Relaxed structures from a DFT study of TiN (Fm-3m); in shear on (111) along [-1-12]

They can include metastable forms, forms that only their symmetry keeps from distorting, and reference structures, such as a clean host or a free molecule. Many lattices were held, and may come from another functional.

The crystal (TiN), relaxed in r2SCAN with its shear strain held at 1.4% and its other strains free:
{"group": "C2/m", "cell": {"a": 5.177, "b": 2.995, "c": 2.972, "beta": 124.69}, "sites": [["N", "2d", 0, 0.5, 0.5], ["Ti", "2a", 0, 0, 0]]}

The crystal (TiN), relaxed in r2SCAN with its shear strain held at 3.5% and its other strains free:
{"group": "C2/m", "cell": {"a": 5.169, "b": 2.999, "c": 2.944, "beta": 123.8}, "sites": [["N", "2d", 0, 0.5, 0.5], ["Ti", "2a", 0, 0, 0]]}

The crystal (TiN), relaxed in r2SCAN with its shear strain held at 7% and its other strains free:
{"group": "C2/m", "cell": {"a": 5.157, "b": 3.004, "c": 2.902, "beta": 122.23}, "sites": [["N", "2d", 0, 0.5, 0.5], ["Ti", "2a", 0, 0, 0]]}

The crystal (TiN), relaxed in r2SCAN with its shear strain held at 10.5% and its other strains free:
{"group": "C2/m", "cell": {"a": 5.144, "b": 3.009, "c": 2.869, "beta": 120.55}, "sites": [["N", "2d", 0, 0.5, 0.5], ["Ti", "2a", 0, 0, 0]]}

The crystal (TiN), relaxed in r2SCAN with its shear strain held at 14% and its other strains free:
{"group": "C2/m", "cell": {"a": 5.136, "b": 3.009, "c": 2.842, "beta": 118.82}, "sites": [["N", "2d", 0, 0.5, 0.5], ["Ti", "2a", 0, 0, 0]]}

The crystal (TiN), relaxed in r2SCAN with its shear strain held at 17.5% and its other strains free:
{"group": "C2/m", "cell": {"a": 5.135, "b": 3.005, "c": 2.823, "beta": 117.05}, "sites": [["N", "2d", 0, 0.5, 0.5], ["Ti", "2a", 0, 0, 0]]}

The crystal (TiN), relaxed in r2SCAN with its shear strain held at 21% and its other strains free:
{"group": "C2/m", "cell": {"a": 5.139, "b": 2.997, "c": 2.813, "beta": 115.25}, "sites": [["N", "2d", 0, 0.5, 0.5], ["Ti", "2a", 0, 0, 0]]}

The crystal (TiN), relaxed in r2SCAN with its shear strain held at 28% and its other strains free:
{"group": "C2/m", "cell": {"a": 5.18, "b": 2.973, "c": 2.809, "beta": 111.79}, "sites": [["N", "2d", 0, 0.5, 0.5], ["Ti", "2a", 0, 0, 0]]}

The crystal (TiN), relaxed in r2SCAN with its shear strain held at 24.5% and its other strains free:
{"group": "C2/m", "cell": {"a": 5.156, "b": 2.987, "c": 2.807, "beta": 113.52}, "sites": [["N", "2d", 0, 0.5, 0.5], ["Ti", "2a", 0, 0, 0]]}

The crystal (TiN), relaxed in PBEsol with its shear strain held at 1.4% and its other strains free:
{"group": "C2/m", "cell": {"a": 5.141, "b": 2.977, "c": 2.952, "beta": 124.68}, "sites": [["N", "2d", 0, 0.5, 0.5], ["Ti", "2a", 0, 0, 0]]}

The crystal (TiN), relaxed in PBEsol with its shear strain held at 3.5% and its other strains free:
{"group": "C2/m", "cell": {"a": 5.13, "b": 2.982, "c": 2.924, "beta": 123.77}, "sites": [["N", "2d", 0, 0.5, 0.5], ["Ti", "2a", 0, 0, 0]]}

The crystal (TiN), relaxed in PBEsol with its shear strain held at 7% and its other strains free:
{"group": "C2/m", "cell": {"a": 5.111, "b": 2.99, "c": 2.882, "beta": 122.16}, "sites": [["N", "2d", 0, 0.5, 0.5], ["Ti", "2a", 0, 0, 0]]}

The crystal (TiN), relaxed in PBEsol with its shear strain held at 10.5% and its other strains free:
{"group": "C2/m", "cell": {"a": 5.093, "b": 2.996, "c": 2.847, "beta": 120.45}, "sites": [["N", "2d", 0, 0.5, 0.5], ["Ti", "2a", 0, 0, 0]]}

The crystal (TiN), relaxed in PBEsol with its shear strain held at 14% and its other strains free:
{"group": "C2/m", "cell": {"a": 5.077, "b": 2.999, "c": 2.82, "beta": 118.66}, "sites": [["N", "2d", 0, 0.5, 0.5], ["Ti", "2a", 0, 0, 0]]}

The crystal (TiN), relaxed in PBEsol with its shear strain held at 17.5% and its other strains free:
{"group": "C2/m", "cell": {"a": 5.067, "b": 2.998, "c": 2.801, "beta": 116.83}, "sites": [["N", "2d", 0, 0.5, 0.5], ["Ti", "2a", 0, 0, 0]]}

The crystal (TiN), relaxed in PBEsol with its shear strain held at 21% and its other strains free:
{"group": "C2/m", "cell": {"a": 5.064, "b": 2.991, "c": 2.791, "beta": 114.97}, "sites": [["N", "2d", 0, 0.5, 0.5], ["Ti", "2a", 0, 0, 0]]}

The crystal (TiN), relaxed in PBEsol with its shear strain held at 28% and its other strains free:
{"group": "C2/m", "cell": {"a": 5.089, "b": 2.969, "c": 2.786, "beta": 111.4}, "sites": [["N", "2d", 0, 0.5, 0.5], ["Ti", "2a", 0, 0, 0]]}

The crystal (TiN), relaxed in PBEsol with its shear strain held at 31.5% and its other strains free:
{"group": "C2/m", "cell": {"a": 5.119, "b": 2.953, "c": 2.792, "beta": 109.71}, "sites": [["N", "2d", 0, 0.5, 0.5], ["Ti", "2a", 0, 0, 0]]}

The crystal (TiN), relaxed in PBEsol with its shear strain held at 24.5% and its other strains free:
{"group": "C2/m", "cell": {"a": 5.073, "b": 2.982, "c": 2.785, "beta": 113.18}, "sites": [["N", "2d", 0, 0.5, 0.5], ["Ti", "2a", 0, 0, 0]]}

The crystal (TiN), relaxed in RPBE with its shear strain held at 1.4% and its other strains free:
{"group": "C2/m", "cell": {"a": 5.228, "b": 3.024, "c": 3.001, "beta": 124.7}, "sites": [["N", "2d", 0, 0.5, 0.5], ["Ti", "2a", 0, 0, 0]]}

The crystal (TiN), relaxed in RPBE with its shear strain held at 3.5% and its other strains free:
{"group": "C2/m", "cell": {"a": 5.221, "b": 3.027, "c": 2.973, "beta": 123.81}, "sites": [["N", "2d", 0, 0.5, 0.5], ["Ti", "2a", 0, 0, 0]]}

The crystal (TiN), relaxed in RPBE with its shear strain held at 7% and its other strains free:
{"group": "C2/m", "cell": {"a": 5.21, "b": 3.032, "c": 2.932, "beta": 122.24}, "sites": [["N", "2d", 0, 0.5, 0.5], ["Ti", "2a", 0, 0, 0]]}

The crystal (TiN), relaxed in RPBE with its shear strain held at 10.5% and its other strains free:
{"group": "C2/m", "cell": {"a": 5.201, "b": 3.035, "c": 2.898, "beta": 120.59}, "sites": [["N", "2d", 0, 0.5, 0.5], ["Ti", "2a", 0, 0, 0]]}

The crystal (TiN), relaxed in RPBE with its shear strain held at 14% and its other strains free:
{"group": "C2/m", "cell": {"a": 5.197, "b": 3.034, "c": 2.872, "beta": 118.88}, "sites": [["N", "2d", 0, 0.5, 0.5], ["Ti", "2a", 0, 0, 0]]}

The crystal (TiN), relaxed in RPBE with its shear strain held at 17.5% and its other strains free:
{"group": "C2/m", "cell": {"a": 5.201, "b": 3.029, "c": 2.855, "beta": 117.14}, "sites": [["N", "2d", 0, 0.5, 0.5], ["Ti", "2a", 0, 0, 0]]}

The crystal (TiN), relaxed in RPBE with its shear strain held at 21% and its other strains free:
{"group": "C2/m", "cell": {"a": 5.215, "b": 3.019, "c": 2.845, "beta": 115.4}, "sites": [["N", "2d", 0, 0.5, 0.5], ["Ti", "2a", 0, 0, 0]]}

The crystal (TiN), relaxed in RPBE with its shear strain held at 28% and its other strains free:
{"group": "C2/m", "cell": {"a": 5.28, "b": 2.991, "c": 2.843, "beta": 112.09}, "sites": [["N", "2d", 0, 0.5, 0.5], ["Ti", "2a", 0, 0, 0]]}

The crystal (TiN), relaxed in RPBE with its shear strain held at 24.5% and its other strains free:
{"group": "C2/m", "cell": {"a": 5.243, "b": 3.007, "c": 2.841, "beta": 113.73}, "sites": [["N", "2d", 0, 0.5, 0.5], ["Ti", "2a", 0, 0, 0]]}
